Relaxed structures: P-4m2 AlInAs2(001) [zincblende (100)] on Fm-3m GeTe(100)

2 cells of AlInAs2(001) on 2 of GeTe(100), with [110] along [001]; the film is strained by +1.5% and +1.5% in the plane and −1.7% along its normal. The learned potential PET-MAD placed the film on the substrate, for up to three pairs of terminations. DFT then relaxed up to 6 Å on each side of the interface, with the rest of the substrate held and the rest of the film rigid, and the same atoms of each slab alone.

The strained slab of P-4m2 AlInAs2(001) [zincblende (100)] alone (8 Al, 16 As and 8 In atoms), relaxed in r2SCAN+rVV10:
32
Lattice="4.2036 4.2036 0 -4.2036 4.2036 0 0 0 34.56" pbc="T T F"
In -0.041 2.112 6.885
As -0.041 4.574 7.152
As -0.041 8.057 7.152
Al -2.142 4.215 8.562
Al 2.061 4.215 8.562
As 2.052 2.113 9.909
As 2.07 6.317 9.908
In -0.041 2.112 11.48
In -0.041 6.316 11.48
As -0.041 4.214 13.053
As 4.163 4.214 13.053
Al -2.143 4.214 14.378
Al 2.061 4.214 14.378
As 2.061 2.112 15.703
As 2.061 6.316 15.703
In -0.041 2.112 17.276
In -0.041 6.316 17.276
As -0.041 4.214 18.849
As 4.163 4.214 18.849
Al -2.143 4.214 20.174
Al 2.061 4.214 20.174
As 2.061 2.112 21.499
As 2.061 6.316 21.499
In -0.041 2.112 23.072
In -0.041 6.316 23.072
As -0.036 4.228 24.644
As 4.168 4.199 24.646
Al -2.138 4.221 25.993
Al 2.067 4.219 25.992
As -1.767 2.117 27.397
As 1.695 2.12 27.394
In -0.036 6.313 27.584
